Relaxed structures from a DFT study of Ta(CH3C(CH2)(CH3)N)(N(CH3)2)3 adsorbed on N-terminated ε-TaN(10-11)

They can include metastable forms and reference structures, such as a clean host or a free molecule. Learned potentials proposed many of the starting structures, and made any amorphous part.

A slab (C10H26N88Ta85), relaxed in rev-vdW-DF2 with the first 98 atoms held:
209
Lattice="14.9646 0 0 -5.2147 13.088 0 0 0 27.5" pbc="T T F"
N 11.251 1.442 6
N 1.955 3.312 6
N 7.623 5.182 6
N -1.673 7.051 6
N 3.996 8.921 6
N 9.664 10.791 6
N 0.368 12.661 6
Ta 7.607 0.112 6.553
Ta 13.276 1.981 6.553
Ta 3.98 3.851 6.553
Ta 9.648 5.721 6.553
Ta 0.352 7.59 6.553
Ta 6.02 9.46 6.553
Ta -3.276 11.33 6.553
N 3.023 0.073 6.961
Ta 1.599 1.541 6.961
N 8.692 1.943 6.961
Ta 7.267 3.411 6.961
N -0.604 3.812 6.961
Ta -2.029 5.281 6.961
N 5.064 5.682 6.961
Ta 3.64 7.15 6.961
N 10.732 7.552 6.961
Ta 9.308 9.02 6.961
N 1.436 9.422 6.961
Ta 0.012 10.89 6.961
N 7.105 11.291 6.961
Ta 5.68 12.76 6.961
Ta 4.886 1.101 7.369
Ta 10.555 2.971 7.369
Ta 1.259 4.841 7.369
Ta 6.927 6.711 7.369
Ta -2.369 8.58 7.369
Ta 3.3 10.45 7.369
Ta 8.968 12.32 7.369
N -0.182 1.239 7.922
N 5.487 3.109 7.922
N 11.155 4.979 7.922
N 1.859 6.848 7.922
N 7.527 8.718 7.922
N -1.769 10.588 7.922
N 3.9 12.457 7.922
N 6.716 0.673 8.447
N 12.385 2.542 8.447
N 3.089 4.412 8.447
N 8.757 6.282 8.447
N -0.539 8.151 8.447
N 5.129 10.021 8.447
N -4.167 11.891 8.447
Ta 8.741 1.212 9
Ta -0.555 3.081 9
Ta 5.113 4.951 9
Ta 10.782 6.821 9
Ta 1.486 8.69 9
Ta 7.154 10.56 9
Ta -2.142 12.43 9
Ta 12.029 0.772 9.408
N 4.157 1.173 9.408
Ta 2.733 2.641 9.408
N 9.826 3.043 9.408
Ta 8.401 4.511 9.408
N 0.529 4.912 9.408
Ta -0.895 6.381 9.408
N 6.198 6.782 9.408
Ta 4.773 8.251 9.408
N -3.098 8.652 9.408
Ta 10.442 10.12 9.408
N 2.57 10.521 9.408
Ta 1.146 11.99 9.408
N 8.239 12.391 9.408
Ta 0.352 0.332 9.816
Ta 6.02 2.201 9.816
Ta 11.689 4.071 9.816
Ta 2.393 5.941 9.816
Ta 8.061 7.811 9.816
Ta -1.235 9.68 9.816
Ta 4.433 11.55 9.816
N 10.248 0.469 10.369
N 0.952 2.339 10.369
N 6.62 4.209 10.369
N 12.289 6.078 10.369
N 2.993 7.948 10.369
N 8.661 9.818 10.369
N -0.635 11.688 10.369
N 7.85 1.772 10.894
N -1.446 3.642 10.894
N 4.223 5.512 10.894
N 9.891 7.382 10.894
N 0.595 9.251 10.894
N 6.263 11.121 10.894
N -3.033 12.991 10.894
Ta 4.206 0.442 11.447
Ta 9.875 2.312 11.447
Ta 0.579 4.181 11.447
Ta 6.247 6.051 11.447
Ta -3.049 7.921 11.447
Ta 2.619 9.79 11.447
Ta 8.288 11.66 11.447
Ta 13.19 1.865 11.839
Ta 3.878 3.736 11.845
Ta -3.377 11.214 11.846
Ta 7.489 0.002 11.855
N 14.598 0.387 11.854
N 5.301 2.273 11.853
N 10.955 4.135 11.859
Ta 9.549 5.604 11.861
N 1.67 6.003 11.856
Ta 0.258 7.474 11.851
N 7.335 7.871 11.858
Ta 5.923 9.345 11.854
N -1.961 9.746 11.857
N 3.693 11.626 11.86
Ta 1.487 1.428 12.259
Ta 7.16 3.303 12.275
Ta 12.817 5.166 12.268
Ta 3.53 7.039 12.264
Ta 9.188 8.912 12.264
Ta -0.1 10.789 12.272
Ta 5.572 12.657 12.268
N 11.415 1.586 12.793
N 2.095 3.446 12.791
N 7.765 5.297 12.809
N -1.532 7.185 12.793
N 4.132 9.061 12.796
N 9.803 10.919 12.793
N 0.491 12.791 12.813
N 3.297 0.96 13.316
N -0.324 4.715 13.326
N 5.344 6.574 13.328
N 11.008 8.45 13.319
N 7.392 12.179 13.333
N 8.996 2.814 13.394
N 1.715 10.317 13.382
Ta 5.335 1.617 13.907
Ta 11.073 3.439 13.943
Ta 1.747 5.336 13.936
Ta 7.427 7.186 13.933
Ta -1.887 9.083 13.928
Ta 3.791 10.969 13.938
Ta 9.465 12.812 13.928
Ta -0.686 2.904 14.242
Ta -2.346 12.255 14.248
N 0.787 1.529 14.322
N 6.41 3.43 14.305
Ta 4.922 4.787 14.264
N 12.098 5.302 14.324
Ta 10.612 6.67 14.254
N 2.813 7.148 14.322
Ta 1.308 8.484 14.253
N 8.471 9.027 14.323
Ta 6.978 10.385 14.276
N -0.864 10.888 14.293
N 4.869 12.777 14.311
Ta 8.601 1.043 14.381
Ta 11.988 0.724 14.601
Ta 2.658 2.607 14.589
Ta -0.975 6.354 14.596
Ta 4.704 8.22 14.59
Ta 10.363 10.079 14.594
Ta 8.306 4.417 14.651
Ta 1.019 11.886 14.674
N 12.56 2.574 15.111
N 8.87 6.311 15.127
N 6.658 0.716 15.21
N 3.179 4.433 15.165
N -0.445 8.172 15.154
N 5.219 10.047 15.161
N -4.083 11.905 15.162
C 10.088 3.747 16.138
N 8.586 1.847 16.356
H 11.055 4.182 16.446
H 10.905 0.725 16.524
H 9.412 4.568 16.512
N 0.659 11.789 16.849
H -1.42 11.308 16.89
H 4.213 11.41 16.905
H -1.05 13.065 16.939
C 9.723 2.523 17.014
H 6.254 3.435 17.002
Ta 7.219 0.586 17.141
H 2.051 10.206 17.125
C 10.871 1.535 17.299
H 0.337 9.723 17.254
C -0.724 12.073 17.286
H 11.844 2.031 17.389
C 1.064 10.52 17.489
H 4.632 3.202 17.691
C 5.714 3.116 17.904
C 4.177 11.574 17.989
H 10.664 0.97 18.218
N 6.071 1.746 18.26
H 8.466 3.789 18.288
H 5.195 11.843 18.332
N 3.224 12.617 18.336
C 9.303 3.082 18.396
H -0.804 12.037 18.389
H 3.914 10.616 18.478
H 1.112 10.633 18.59
H 5.96 3.81 18.731
H 10.147 3.62 18.856
H 8.994 2.279 19.079
H 4.287 1.4 19.349
C 5.383 1.319 19.471
H 5.616 0.275 19.723
C 3.227 12.832 19.78
H 7.785 0.572 20.078
H 4.249 13.073 20.133
H 5.676 1.954 20.329
H 2.904 11.919 20.317

A slab (C10H26N88Ta85), relaxed in rev-vdW-DF2 with the first 98 atoms held:
209
Lattice="14.9646 0 0 -5.2147 13.088 0 0 0 27.5" pbc="T T F"
N 11.251 1.442 6
N 1.955 3.312 6
N 7.623 5.182 6
N -1.673 7.051 6
N 3.996 8.921 6
N 9.664 10.791 6
N 0.368 12.661 6
Ta 7.607 0.112 6.553
Ta 13.276 1.981 6.553
Ta 3.98 3.851 6.553
Ta 9.648 5.721 6.553
Ta 0.352 7.59 6.553
Ta 6.02 9.46 6.553
Ta -3.276 11.33 6.553
N 3.023 0.073 6.961
Ta 1.599 1.541 6.961
N 8.692 1.943 6.961
Ta 7.267 3.411 6.961
N -0.604 3.812 6.961
Ta -2.029 5.281 6.961
N 5.064 5.682 6.961
Ta 3.64 7.15 6.961
N 10.732 7.552 6.961
Ta 9.308 9.02 6.961
N 1.436 9.422 6.961
Ta 0.012 10.89 6.961
N 7.105 11.291 6.961
Ta 5.68 12.76 6.961
Ta 4.886 1.101 7.369
Ta 10.555 2.971 7.369
Ta 1.259 4.841 7.369
Ta 6.927 6.711 7.369
Ta -2.369 8.58 7.369
Ta 3.3 10.45 7.369
Ta 8.968 12.32 7.369
N -0.182 1.239 7.922
N 5.487 3.109 7.922
N 11.155 4.979 7.922
N 1.859 6.848 7.922
N 7.527 8.718 7.922
N -1.769 10.588 7.922
N 3.9 12.457 7.922
N 6.716 0.673 8.447
N 12.385 2.542 8.447
N 3.089 4.412 8.447
N 8.757 6.282 8.447
N -0.539 8.151 8.447
N 5.129 10.021 8.447
N -4.167 11.891 8.447
Ta 8.741 1.212 9
Ta -0.555 3.081 9
Ta 5.113 4.951 9
Ta 10.782 6.821 9
Ta 1.486 8.69 9
Ta 7.154 10.56 9
Ta -2.142 12.43 9
Ta 12.029 0.772 9.408
N 4.157 1.173 9.408
Ta 2.733 2.641 9.408
N 9.826 3.043 9.408
Ta 8.401 4.511 9.408
N 0.529 4.912 9.408
Ta -0.895 6.381 9.408
N 6.198 6.782 9.408
Ta 4.773 8.251 9.408
N -3.098 8.652 9.408
Ta 10.442 10.12 9.408
N 2.57 10.521 9.408
Ta 1.146 11.99 9.408
N 8.239 12.391 9.408
Ta 0.352 0.332 9.816
Ta 6.02 2.201 9.816
Ta 11.689 4.071 9.816
Ta 2.393 5.941 9.816
Ta 8.061 7.811 9.816
Ta -1.235 9.68 9.816
Ta 4.433 11.55 9.816
N 10.248 0.469 10.369
N 0.952 2.339 10.369
N 6.62 4.209 10.369
N 12.289 6.078 10.369
N 2.993 7.948 10.369
N 8.661 9.818 10.369
N -0.635 11.688 10.369
N 7.85 1.772 10.894
N -1.446 3.642 10.894
N 4.223 5.512 10.894
N 9.891 7.382 10.894
N 0.595 9.251 10.894
N 6.263 11.121 10.894
N -3.033 12.991 10.894
Ta 4.206 0.442 11.447
Ta 9.875 2.312 11.447
Ta 0.579 4.181 11.447
Ta 6.247 6.051 11.447
Ta -3.049 7.921 11.447
Ta 2.619 9.79 11.447
Ta 8.288 11.66 11.447
Ta 7.489 -0.001 11.837
Ta -3.382 11.215 11.849
N 3.7 11.632 11.844
N 14.585 0.399 11.856
Ta 13.164 1.863 11.86
N 5.292 2.264 11.856
Ta 3.883 3.74 11.854
N 10.97 4.127 11.859
Ta 9.559 5.603 11.856
N 1.677 6.009 11.863
Ta 0.258 7.473 11.854
N 7.339 7.88 11.857
Ta 5.923 9.354 11.858
N -1.967 9.741 11.852
Ta 1.482 1.429 12.268
Ta 7.15 3.299 12.261
Ta 12.829 5.158 12.269
Ta 3.543 7.062 12.288
Ta 9.223 8.919 12.259
Ta -0.106 10.777 12.263
Ta 5.572 12.665 12.257
N 11.379 1.567 12.807
N 2.095 3.444 12.798
N 7.763 5.31 12.79
N -1.527 7.172 12.794
N 4.138 9.075 12.812
N 9.791 10.925 12.781
N 0.494 12.79 12.798
N 3.297 0.958 13.338
N 8.966 2.837 13.317
N -0.32 4.678 13.345
N 1.705 10.306 13.324
N 5.355 6.596 13.387
N 11.037 8.431 13.382
N 7.393 12.187 13.356
Ta 5.363 1.603 13.934
Ta 11.059 3.434 13.937
Ta 1.759 5.354 13.933
Ta 7.442 7.216 13.922
Ta -1.85 9.065 13.923
Ta 3.745 10.99 13.887
Ta 9.482 12.792 13.925
Ta 8.512 1.056 14.24
N 8.496 8.982 14.233
N 4.768 12.802 14.217
N 0.758 1.546 14.324
Ta -0.764 2.869 14.274
N 6.435 3.415 14.323
Ta 4.931 4.763 14.264
N 12.119 5.254 14.328
Ta 10.615 6.6 14.262
N 2.819 7.172 14.335
Ta 1.317 8.515 14.275
Ta 7.101 10.381 14.259
N -0.824 10.887 14.321
Ta -2.325 12.235 14.257
Ta 2.658 2.609 14.595
Ta 8.332 4.462 14.584
Ta -0.955 6.334 14.594
Ta 1.065 11.95 14.595
Ta 11.899 0.632 14.732
Ta 4.739 8.228 14.681
Ta 10.368 10.035 14.729
N 5.245 10.235 15.119
N 6.777 0.694 15.164
N 12.455 2.495 15.173
N 3.182 4.438 15.158
N 8.848 6.284 15.151
N -0.44 8.166 15.159
N -4.066 11.904 15.156
H 9.725 8.118 16.548
C 9.934 9.194 16.71
N 6.1 12.802 16.712
H 3.965 13.016 16.704
N 4.822 8.285 16.916
H 10.078 1.456 16.993
H 6.661 7.229 17.077
H 2.802 8.942 17.149
N 7.543 10.042 17.071
Ta 5.762 10.404 17.054
C 10.067 0.367 17.188
H 3.039 7.182 17.31
H 10.898 9.226 17.257
H 8.15 12.968 17.258
H 5.206 6.241 17.401
C 5.666 7.239 17.538
C 3.481 8.169 17.538
C 12.383 0.191 17.63
H 9.717 11.759 17.576
H 12.368 1.294 17.7
C 8.861 9.749 17.68
H 2.966 11.081 17.96
H 9.959 0.229 18.277
C 9.44 11.014 18.334
H 8.296 7.746 18.354
H 5.767 7.421 18.625
H 3.553 8.271 18.636
H 7.026 12.876 18.649
C 8.628 8.697 18.787
N 4.883 10.79 18.825
H 10.356 10.739 18.878
C 3.459 11.08 18.947
H 8.737 11.459 19.052
H 9.575 8.516 19.317
H 3.293 12.074 19.403
H 7.879 9.033 19.521
H 2.948 10.332 19.582
H 6.62 10.669 20.025
C 5.542 10.852 20.121
H 5.403 11.847 20.589
H 5.125 10.1 20.818

A slab (C10H26N88Ta85), relaxed in rev-vdW-DF2 with the first 98 atoms held:
209
Lattice="14.9646 0 0 -5.2147 13.088 0 0 0 27.5" pbc="T T F"
N 11.251 1.442 6
N 1.955 3.312 6
N 7.623 5.182 6
N -1.673 7.051 6
N 3.996 8.921 6
N 9.664 10.791 6
N 0.368 12.661 6
Ta 7.607 0.112 6.553
Ta 13.276 1.981 6.553
Ta 3.98 3.851 6.553
Ta 9.648 5.721 6.553
Ta 0.352 7.59 6.553
Ta 6.02 9.46 6.553
Ta -3.276 11.33 6.553
N 3.023 0.073 6.961
Ta 1.599 1.541 6.961
N 8.692 1.943 6.961
Ta 7.267 3.411 6.961
N -0.604 3.812 6.961
Ta -2.029 5.281 6.961
N 5.064 5.682 6.961
Ta 3.64 7.15 6.961
N 10.732 7.552 6.961
Ta 9.308 9.02 6.961
N 1.436 9.422 6.961
Ta 0.012 10.89 6.961
N 7.105 11.291 6.961
Ta 5.68 12.76 6.961
Ta 4.886 1.101 7.369
Ta 10.555 2.971 7.369
Ta 1.259 4.841 7.369
Ta 6.927 6.711 7.369
Ta -2.369 8.58 7.369
Ta 3.3 10.45 7.369
Ta 8.968 12.32 7.369
N -0.182 1.239 7.922
N 5.487 3.109 7.922
N 11.155 4.979 7.922
N 1.859 6.848 7.922
N 7.527 8.718 7.922
N -1.769 10.588 7.922
N 3.9 12.457 7.922
N 6.716 0.673 8.447
N 12.385 2.542 8.447
N 3.089 4.412 8.447
N 8.757 6.282 8.447
N -0.539 8.151 8.447
N 5.129 10.021 8.447
N -4.167 11.891 8.447
Ta 8.741 1.212 9
Ta -0.555 3.081 9
Ta 5.113 4.951 9
Ta 10.782 6.821 9
Ta 1.486 8.69 9
Ta 7.154 10.56 9
Ta -2.142 12.43 9
Ta 12.029 0.772 9.408
N 4.157 1.173 9.408
Ta 2.733 2.641 9.408
N 9.826 3.043 9.408
Ta 8.401 4.511 9.408
N 0.529 4.912 9.408
Ta -0.895 6.381 9.408
N 6.198 6.782 9.408
Ta 4.773 8.251 9.408
N -3.098 8.652 9.408
Ta 10.442 10.12 9.408
N 2.57 10.521 9.408
Ta 1.146 11.99 9.408
N 8.239 12.391 9.408
Ta 0.352 0.332 9.816
Ta 6.02 2.201 9.816
Ta 11.689 4.071 9.816
Ta 2.393 5.941 9.816
Ta 8.061 7.811 9.816
Ta -1.235 9.68 9.816
Ta 4.433 11.55 9.816
N 10.248 0.469 10.369
N 0.952 2.339 10.369
N 6.62 4.209 10.369
N 12.289 6.078 10.369
N 2.993 7.948 10.369
N 8.661 9.818 10.369
N -0.635 11.688 10.369
N 7.85 1.772 10.894
N -1.446 3.642 10.894
N 4.223 5.512 10.894
N 9.891 7.382 10.894
N 0.595 9.251 10.894
N 6.263 11.121 10.894
N -3.033 12.991 10.894
Ta 4.206 0.442 11.447
Ta 9.875 2.312 11.447
Ta 0.579 4.181 11.447
Ta 6.247 6.051 11.447
Ta -3.049 7.921 11.447
Ta 2.619 9.79 11.447
Ta 8.288 11.66 11.447
N 10.958 4.133 11.849
Ta 9.546 5.607 11.844
N 1.669 6.011 11.848
Ta 0.246 7.474 11.843
Ta 7.513 -0.001 11.855
N 14.597 0.397 11.86
Ta 13.181 1.865 11.85
N 5.29 2.282 11.858
Ta 3.87 3.746 11.856
N 7.333 7.873 11.856
Ta 5.919 9.34 11.853
N -1.96 9.741 11.854
Ta -3.37 11.216 11.852
N 3.711 11.611 11.857
Ta 1.495 1.445 12.277
Ta 7.171 3.318 12.26
Ta 12.821 5.17 12.26
Ta 3.532 7.039 12.271
Ta 9.194 8.906 12.265
Ta -0.101 10.776 12.263
Ta 5.572 12.645 12.265
N 11.396 1.571 12.791
N 2.09 3.455 12.808
N 7.754 5.321 12.776
N -1.537 7.184 12.791
N 4.135 9.054 12.794
N 9.805 10.921 12.795
N 0.505 12.791 12.791
N -0.333 4.699 13.322
N 11.011 8.442 13.333
N 1.714 10.31 13.326
N 7.387 12.169 13.336
N 3.312 0.978 13.379
N 8.992 2.833 13.379
N 5.344 6.525 13.39
Ta 5.394 1.616 13.92
Ta 11.073 3.465 13.919
Ta 1.716 5.363 13.902
Ta 7.426 7.191 13.924
Ta -1.883 9.079 13.934
Ta 3.798 10.949 13.934
Ta 9.459 12.828 13.929
N 6.443 3.396 14.239
Ta 10.605 6.631 14.249
Ta 8.561 1.013 14.263
N 0.76 1.547 14.313
Ta -0.732 2.907 14.261
N 12.108 5.281 14.32
N 2.775 7.167 14.291
Ta 1.286 8.521 14.258
N 8.475 9.027 14.318
Ta 6.971 10.37 14.268
N -0.818 10.89 14.323
Ta -2.328 12.226 14.251
N 4.854 12.765 14.32
Ta 5.04 4.769 14.463
Ta 11.963 0.735 14.592
Ta -0.977 6.346 14.592
Ta 4.675 8.206 14.627
Ta 10.366 10.084 14.589
Ta 1.078 11.95 14.584
Ta 2.645 2.576 14.678
Ta 8.332 4.45 14.708
N 8.868 6.318 15.138
N 6.8 0.686 15.156
N 12.482 2.565 15.156
N 3.072 4.509 15.2
N -0.46 8.174 15.161
N 5.223 10.053 15.151
N -4.075 11.911 15.152
H 3.592 8.447 16.599
H 7.651 2.704 16.67
C 7.812 3.799 16.714
N 5.371 4.548 16.717
H 5.071 7.274 16.669
N 2.56 2.451 16.907
H 2.816 0.332 17.038
H 4.333 1.282 17.028
H 0.659 1.472 16.982
H 0.59 3.257 16.996
H 1.443 7.646 17.136
Ta 3.545 4.541 17.197
H 7.218 6.509 17.178
C 4.118 7.619 17.159
H 8.733 3.946 17.314
C 3.299 1.262 17.398
C 1.149 2.383 17.369
N 3.225 6.516 17.391
C 6.644 4.423 17.508
C 1.933 6.983 17.875
C 7.034 5.82 18.014
H 1.255 6.135 18.059
H 4.459 8.124 18.087
H 6.051 2.513 18.38
H 3.323 1.205 18.499
H 1.066 2.372 18.467
H 7.96 5.755 18.606
C 6.396 3.502 18.721
H 6.243 6.23 18.66
H 2.039 7.549 18.821
N 3.292 4.346 19.246
H 7.345 3.36 19.258
H 5.655 3.914 19.415
H 2.514 2.395 19.595
H 4.08 6.306 19.575
C 2.871 3.271 20.132
C 3.689 5.448 20.131
H 2.834 5.784 20.749
H 3.711 2.946 20.78
H 2.06 3.608 20.808
H 4.479 5.116 20.834

A slab (C10H26N88Ta85), relaxed in rev-vdW-DF2 with the first 98 atoms held:
209
Lattice="14.9646 0 0 -5.2147 13.088 0 0 0 27.5" pbc="T T F"
N 11.251 1.442 6
N 1.955 3.312 6
N 7.623 5.182 6
N -1.673 7.051 6
N 3.996 8.921 6
N 9.664 10.791 6
N 0.368 12.661 6
Ta 7.607 0.112 6.553
Ta 13.276 1.981 6.553
Ta 3.98 3.851 6.553
Ta 9.648 5.721 6.553
Ta 0.352 7.59 6.553
Ta 6.02 9.46 6.553
Ta -3.276 11.33 6.553
N 3.023 0.073 6.961
Ta 1.599 1.541 6.961
N 8.692 1.943 6.961
Ta 7.267 3.411 6.961
N -0.604 3.812 6.961
Ta -2.029 5.281 6.961
N 5.064 5.682 6.961
Ta 3.64 7.15 6.961
N 10.732 7.552 6.961
Ta 9.308 9.02 6.961
N 1.436 9.422 6.961
Ta 0.012 10.89 6.961
N 7.105 11.291 6.961
Ta 5.68 12.76 6.961
Ta 4.886 1.101 7.369
Ta 10.555 2.971 7.369
Ta 1.259 4.841 7.369
Ta 6.927 6.711 7.369
Ta -2.369 8.58 7.369
Ta 3.3 10.45 7.369
Ta 8.968 12.32 7.369
N -0.182 1.239 7.922
N 5.487 3.109 7.922
N 11.155 4.979 7.922
N 1.859 6.848 7.922
N 7.527 8.718 7.922
N -1.769 10.588 7.922
N 3.9 12.457 7.922
N 6.716 0.673 8.447
N 12.385 2.542 8.447
N 3.089 4.412 8.447
N 8.757 6.282 8.447
N -0.539 8.151 8.447
N 5.129 10.021 8.447
N -4.167 11.891 8.447
Ta 8.741 1.212 9
Ta -0.555 3.081 9
Ta 5.113 4.951 9
Ta 10.782 6.821 9
Ta 1.486 8.69 9
Ta 7.154 10.56 9
Ta -2.142 12.43 9
Ta 12.029 0.772 9.408
N 4.157 1.173 9.408
Ta 2.733 2.641 9.408
N 9.826 3.043 9.408
Ta 8.401 4.511 9.408
N 0.529 4.912 9.408
Ta -0.895 6.381 9.408
N 6.198 6.782 9.408
Ta 4.773 8.251 9.408
N -3.098 8.652 9.408
Ta 10.442 10.12 9.408
N 2.57 10.521 9.408
Ta 1.146 11.99 9.408
N 8.239 12.391 9.408
Ta 0.352 0.332 9.816
Ta 6.02 2.201 9.816
Ta 11.689 4.071 9.816
Ta 2.393 5.941 9.816
Ta 8.061 7.811 9.816
Ta -1.235 9.68 9.816
Ta 4.433 11.55 9.816
N 10.248 0.469 10.369
N 0.952 2.339 10.369
N 6.62 4.209 10.369
N 12.289 6.078 10.369
N 2.993 7.948 10.369
N 8.661 9.818 10.369
N -0.635 11.688 10.369
N 7.85 1.772 10.894
N -1.446 3.642 10.894
N 4.223 5.512 10.894
N 9.891 7.382 10.894
N 0.595 9.251 10.894
N 6.263 11.121 10.894
N -3.033 12.991 10.894
Ta 4.206 0.442 11.447
Ta 9.875 2.312 11.447
Ta 0.579 4.181 11.447
Ta 6.247 6.051 11.447
Ta -3.049 7.921 11.447
Ta 2.619 9.79 11.447
Ta 8.288 11.66 11.447
Ta 9.547 5.605 11.838
N 7.335 7.893 11.839
Ta 5.912 9.349 11.843
N 14.6 0.391 11.859
Ta 13.184 1.868 11.853
N 5.304 2.27 11.864
Ta 3.887 3.736 11.851
N 10.957 4.134 11.867
N 1.663 6.005 11.854
Ta 0.248 7.479 11.854
N -1.972 9.748 11.853
Ta -3.384 11.213 11.854
N 3.71 11.61 11.854
Ta 2.3 13.085 11.855
Ta 1.492 1.429 12.263
Ta 7.165 3.307 12.277
Ta 12.829 5.172 12.273
Ta 3.524 7.041 12.259
Ta 9.204 8.934 12.28
Ta -0.106 10.773 12.265
Ta 5.571 12.644 12.263
N 11.395 1.58 12.801
N 2.101 3.443 12.793
N 7.765 5.321 12.769
N -1.541 7.188 12.787
N 4.127 9.052 12.79
N 9.8 10.912 12.818
N 0.51 12.795 12.797
N 3.311 0.962 13.33
N 5.336 6.579 13.323
N 1.715 10.311 13.331
N 7.393 12.172 13.323
N 8.988 2.827 13.409
N -0.305 4.703 13.367
N 10.999 8.4 13.351
Ta 5.381 1.614 13.934
Ta 11.066 3.453 13.937
Ta 1.769 5.34 13.928
Ta 7.409 7.225 13.897
Ta -1.899 9.03 13.932
Ta 3.785 10.946 13.932
Ta 9.494 12.787 13.918
Ta 8.563 0.996 14.255
N 0.779 1.528 14.315
Ta -0.71 2.881 14.256
N 6.422 3.436 14.313
Ta 4.935 4.791 14.27
N 12.142 5.241 14.282
N 2.792 7.165 14.32
Ta 1.29 8.522 14.263
N 8.455 9.06 14.295
Ta 6.952 10.38 14.264
N -0.82 10.887 14.306
Ta -2.305 12.243 14.251
N 4.861 12.747 14.32
Ta 10.675 6.663 14.413
Ta 11.978 0.701 14.588
Ta 2.667 2.603 14.593
Ta 8.287 4.508 14.641
Ta 4.677 8.218 14.591
Ta 1.071 11.954 14.592
Ta -0.971 6.324 14.69
Ta 10.429 9.971 14.76
N 12.507 2.519 15.149
N 8.773 6.371 15.057
N -4.035 11.887 15.117
N 6.81 0.692 15.154
N 3.185 4.431 15.161
N -0.471 8.245 15.164
N 5.204 10.034 15.166
C 9.842 4.132 16.26
H 10.695 3.429 16.352
H 9.007 3.49 16.672
N 10.867 6.43 16.708
Ta -2.825 7.84 16.684
H 12.768 4.396 16.769
N -1.086 6.199 16.826
H 8.759 8.175 16.769
N 10.441 9.465 16.876
H -0.449 4.189 17.056
H -0.637 10.146 17.134
H 8.112 6.34 17.181
C -1.333 4.827 17.279
C 10.087 5.311 17.299
H 0.404 7.664 17.279
H 0.963 5.97 17.363
C 9.14 8.988 17.39
H 8.402 9.815 17.389
H -3.177 11.033 17.43
C 0.115 6.65 17.566
C -4.134 10.605 17.743
H 10.069 11.402 17.688
C 8.737 5.798 17.891
N -1.86 8.795 18.173
C -0.876 9.854 18.168
H 11.582 3.984 18.272
H 8.174 4.924 18.256
H -1.483 4.794 18.374
H 9.246 8.634 18.431
C 10.791 4.688 18.534
H -0.088 6.626 18.652
H 0.064 9.535 18.663
H -1.242 10.75 18.711
H 8.936 6.446 18.758
H -4.055 10.267 18.791
H 10.044 4.134 19.12
H 11.209 5.471 19.184
H -2.942 7.517 19.461
C -2.195 8.332 19.506
H -1.308 7.941 20.044
H -2.632 9.14 20.126
